Relaxed surfaces of SSn2Se (R3m)

Miller indices refer to the conventional cell with roughly a = 4.2 Å, c = 20.7 Å. A slab's termination, or an adsorbate's site, needn't be the most stable one. Unless it was free, the lattice is the bulk crystal's, which may come from another functional.

A (10-14) slab (5 S, 5 Se and 10 Sn atoms), relaxed in r2SCAN+rVV10 with the first 4 atoms held:
20
Lattice="4.1468 0 0 0 8.4376 0 0 0 26.2846" pbc="T T F"
S 0 4.064 13.054
Se 0 8.261 13.069
Sn 2.073 1.807 13.156
Sn 2.073 5.917 13.231
Se 0 4.058 7.319
Sn 2.073 5.93 7.337
Sn 2.073 1.608 7.365
S 0 8.308 7.44
S 2.073 1.89 10.052
Sn 0 3.844 10.139
Sn 0 8.188 10.104
Se 2.073 6.104 10.169
Se 2.073 1.821 16.214
Sn 0 3.879 16.19
Sn 0 7.966 16.205
S 2.073 6.053 16.366
S 0 8.213 18.849
Sn 2.073 1.5 19.01
Se 0 3.947 18.97
Sn 2.073 5.847 19.02

A (21-34) slab (8 S, 8 Se and 16 Sn atoms), relaxed in r2SCAN+rVV10 with the first 16 atoms held:
32
Lattice="7.3482 0 0 2.3401 10.7189 0 0 0 23.5532" pbc="T T F"
Se 4.806 2.159 9.774
Sn 3.284 4.898 9.846
S 2.327 7.513 9.767
Sn 8.253 10.23 9.812
S 1.157 0.55 11.081
Sn 7.083 3.266 11.126
Se 5.976 5.915 11.087
Sn 4.454 8.653 11.159
S 2.327 4.305 12.394
Sn 8.253 7.022 12.439
Se 7.146 9.67 12.401
Sn 3.284 1.689 12.473
Se 5.976 2.706 13.714
S 3.497 8.06 13.708
Sn 7.083 0.058 13.753
Sn 4.454 5.445 13.786
Sn 5.943 2.866 7.353
Se 4.671 5.282 7.371
Sn 3.282 8.242 7.414
S 9.58 10.636 7.533
Sn 1.952 1.14 8.544
Sn 6.849 6.482 8.452
Se 5.719 9.043 8.502
S 0.814 3.608 8.578
S 2.625 1.134 15.029
Sn 1.233 3.932 14.98
Se 7.435 6.481 15.062
Sn 6.024 9.376 15.054
S 3.483 4.744 16.091
Sn 2.316 7.734 16.098
Sn 4.64 2.377 16.155
Se 8.415 10.181 16.224

A (10-17) slab (7 S, 7 Se and 14 Sn atoms), relaxed in r2SCAN+rVV10 with the first 12 atoms held:
28
Lattice="4.1468 0 0 -2.0734 10.8849 0 0 0 29.6131" pbc="T T F"
Sn 0 8.731 11.724
Se 2.073 6.799 12.179
Sn 0 4.587 12.972
S 2.073 2.756 13.305
Sn 0 0.611 14.016
Se 0 9.563 14.471
Sn 2.073 7.351 15.264
S 0 5.52 15.597
Sn 2.073 3.375 16.308
Se 0 1.443 16.763
Sn 0 10.116 17.556
S 2.073 8.285 17.889
Sn 0.007 3.263 7.304
Se 2.079 1.498 7.613
Sn 2.074 9.788 8.375
S 0 8.117 8.867
Sn 2.072 6.036 9.501
Se -0.003 4.033 9.962
Sn 2.073 1.779 10.563
S 2.072 10.79 10.786
Sn 0.004 6.001 18.68
Se 2.076 4.111 19.199
Sn 0 1.787 19.874
S 2.074 0.015 20.084
Sn 2.073 8.717 20.707
Se 0 6.909 21.225
Sn 2.074 4.325 22.078
S 0.001 2.687 22.299
